Relaxed structures from a DFT study of these cases:
- bulk wurtzite Al0.67Sc0.33N; ordered alloy with zigzag chains of the rarer cation, stress-free
- bulk fcc Rh; stress-free
- a shorted capacitor of wurtzite Al0.67Sc0.33N (0001) between Rh(110) electrodes; 8 cation planes thick, ordered alloy with zigzag chains of the rarer cation, fcc Rh strained to fit the film, abrupt single-domain model

They can include metastable forms, forms that only their symmetry keeps from distorting, and reference structures, such as a clean host or a free molecule. Many lattices were held, and may come from another functional. Learned potentials proposed many of the starting structures, and made any amorphous part.

An electrode's bulk crystal (Rh), relaxed in r2SCAN+rVV10 with the lattice free:
{"group": "Fm-3m", "cell": {"a": 3.795}, "sites": [["Rh", "4b", 0, 0, 0.5]]}

A periodic stack of film and electrode (48 Al, 72 N, 56 Rh and 24 Sc atoms), relaxed in r2SCAN+rVV10 with its third lattice vector free:
200
Lattice="5.6364 0 0 -2.8182 14.7152 0 1.3768 -1.0254 29.4855" pbc="T T T"
Al 2.767 1.608 0.084
Al -0.035 13.026 0.077
N 0.101 6.709 1.846
N 2.924 7.968 1.842
N 2.876 1.785 1.947
N 0.066 3.121 1.883
N 2.901 11.544 1.871
N 0.074 12.854 1.94
N 5.432 -0.024 2.095
N 2.654 4.86 2.105
N -0.154 9.796 2.12
Sc 1.905 -0.039 2.301
Sc 4.753 4.92 2.327
Sc 1.946 9.75 2.341
Al 1.865 6.554 2.443
Al 4.66 1.67 2.476
Al 1.829 3.203 2.51
Al -0.955 8.11 2.456
Al -0.979 11.453 2.516
Al 1.852 12.991 2.471
N 1.775 6.667 4.335
N -1.044 7.996 4.343
N 4.588 1.77 4.362
N 1.76 3.102 4.383
N -1.054 11.558 4.386
N 1.775 12.892 4.359
N 4.829 4.89 4.541
N 2.017 9.774 4.55
N 1.999 -0.029 4.565
Sc 5.548 -0.025 4.8
Sc 2.739 4.882 4.806
Sc -0.076 9.777 4.81
Al 2.808 1.651 4.927
Al -0.016 3.208 4.942
Al 0.002 6.562 4.925
Al 2.82 8.096 4.931
Al 2.808 11.458 4.947
Al -0.006 13.01 4.928
N 2.884 1.757 6.82
N 0.06 3.103 6.829
N 0.076 6.664 6.809
N 2.894 7.995 6.816
N 2.885 11.565 6.833
N 0.072 12.905 6.818
N 5.466 -0.022 7.01
N 2.655 4.876 7.017
N -0.161 9.783 7.017
Sc 1.917 -0.027 7.264
Sc 4.742 4.884 7.285
Sc 1.927 9.78 7.281
Al 4.66 1.653 7.397
Al 1.843 3.196 7.392
Al 1.849 6.555 7.389
Al -0.964 8.102 7.388
Al -0.966 11.466 7.389
Al 1.846 13.017 7.394
N 4.587 1.752 9.288
N 1.766 3.09 9.285
N 1.768 6.657 9.272
N -1.041 7.999 9.272
N -1.039 11.569 9.28
N 1.773 12.92 9.283
N 1.996 -0.029 9.481
N 4.82 4.876 9.491
N 2.007 9.787 9.486
Sc 2.727 4.873 9.744
Sc -0.088 9.785 9.744
Sc 5.556 -0.021 9.768
Al 2.815 8.095 9.835
Al 2.817 11.478 9.842
Al 2.807 1.646 9.857
Al -0.01 3.193 9.865
Al -0.005 6.558 9.855
Al -0.004 13.016 9.857
N 2.885 1.742 11.746
N 0.075 6.662 11.741
N 2.895 7.988 11.707
N 2.896 11.587 11.724
N 0.079 12.918 11.748
N 0.063 3.09 11.76
N 2.647 4.868 11.949
N 5.484 -0.02 12.012
N -0.165 9.789 11.971
Sc 4.74 4.882 12.208
Sc 1.961 9.783 12.162
Sc 1.941 -0.028 12.255
Al 1.847 3.183 12.328
Al 1.857 6.564 12.311
Al -0.986 8.088 12.31
Al -0.978 11.489 12.321
Al 1.851 13.001 12.339
Al 4.65 1.662 12.351
N 4.553 1.769 14.244
N 1.771 3.066 14.211
N 1.785 6.684 14.187
N 4.559 7.979 14.195
N -1.064 11.598 14.212
N 1.772 12.887 14.228
N 2.058 9.791 14.333
N 4.824 4.887 14.415
N 2.022 -0.047 14.515
Sc -0.049 9.778 14.507
Sc 5.535 -0.024 14.66
Sc 2.706 4.881 14.68
Al 0.014 6.578 14.738
Al -0.001 3.203 14.769
Al 2.795 8.126 14.82
Al 2.807 11.447 14.814
Al 0.016 12.975 14.82
Al 2.791 1.653 14.869
N 0.072 3.116 16.637
N 0.107 6.709 16.606
N -0.184 9.759 16.557
N 2.876 11.585 16.738
N 0.112 12.81 16.733
N 5.427 0.027 16.814
N 2.842 1.749 16.805
N 2.622 4.867 16.826
N 2.853 8.018 16.755
Sc 4.744 4.946 17.006
Sc 1.872 -0.152 17.118
Al 4.695 8.165 17.055
Al -0.962 11.309 17.102
Al 4.663 1.726 17.195
Sc 1.76 9.832 17.342
Al 1.858 13.103 17.33
Al 1.779 3.2 17.389
Al 1.803 6.522 17.378
Rh 5.793 0.747 19.091
Rh 3.004 1 19.095
Rh 2.97 4.653 19.068
Rh 3.027 8.112 19.07
Rh 3.042 11.838 19.065
Rh 0.237 11.98 19.1
Rh 0.24 4.589 19.228
Rh 0.257 8.117 19.207
Rh 1.613 10.025 20.35
Rh 1.584 2.717 20.387
Rh 4.496 2.75 20.414
Rh 4.502 10.016 20.394
Rh -1.158 13.745 20.408
Rh 1.621 13.754 20.402
Rh 1.605 6.367 20.506
Rh 4.474 6.356 20.519
Rh 3.052 11.877 21.629
Rh 3.052 0.895 21.686
Rh 5.874 0.857 21.669
Rh 3.045 4.519 21.694
Rh 3.05 8.225 21.676
Rh 0.242 11.899 21.695
Rh 0.239 8.237 21.82
Rh 0.234 4.529 21.854
Rh 1.639 2.682 23.098
Rh 4.449 2.682 23.089
Rh 1.645 6.387 23.121
Rh 4.427 6.376 23.116
Rh 1.657 10.078 23.076
Rh 4.436 10.075 23.066
Rh -1.179 13.737 23.066
Rh 1.638 13.736 23.061
Rh 5.863 0.849 24.412
Rh 0.224 8.221 24.432
Rh 0.224 11.896 24.445
Rh 3.041 11.918 24.397
Rh 3.038 0.852 24.461
Rh 0.224 4.523 24.484
Rh 3.032 4.533 24.461
Rh 3.049 8.227 24.467
Rh 1.638 10.057 25.744
Rh 4.47 10.053 25.749
Rh 1.629 13.727 25.746
Rh 1.633 2.706 25.774
Rh 4.45 2.695 25.774
Rh 1.622 6.41 25.76
Rh 4.458 6.358 25.771
Rh -1.169 13.73 25.787
Rh 5.862 0.818 27.023
Rh 3.061 4.659 27.049
Rh 3.057 11.893 27.011
Rh 3.029 0.914 27.083
Rh 0.279 4.492 27.13
Rh 0.211 8.153 27.064
Rh 3.104 8.307 27.098
Rh 0.218 11.825 27.101
N 0.284 10.636 28.817
N 3.081 1.948 28.859
N 3.19 5.534 28.917
N 0.369 7.084 28.867
N 5.901 0.773 29.01
N 3.105 11.856 29.003
N 0.559 3.907 29.198
N 3.382 8.715 29.183
Sc 4.12 13.674 29.33
Sc 4.126 3.721 29.386
Al 1.398 5.595 29.436
Al 4.221 7.028 29.428
Sc 1.317 8.877 29.412
N 0.517 13.644 29.42
Al 1.348 2.215 29.471
Al 4.185 10.407 29.455
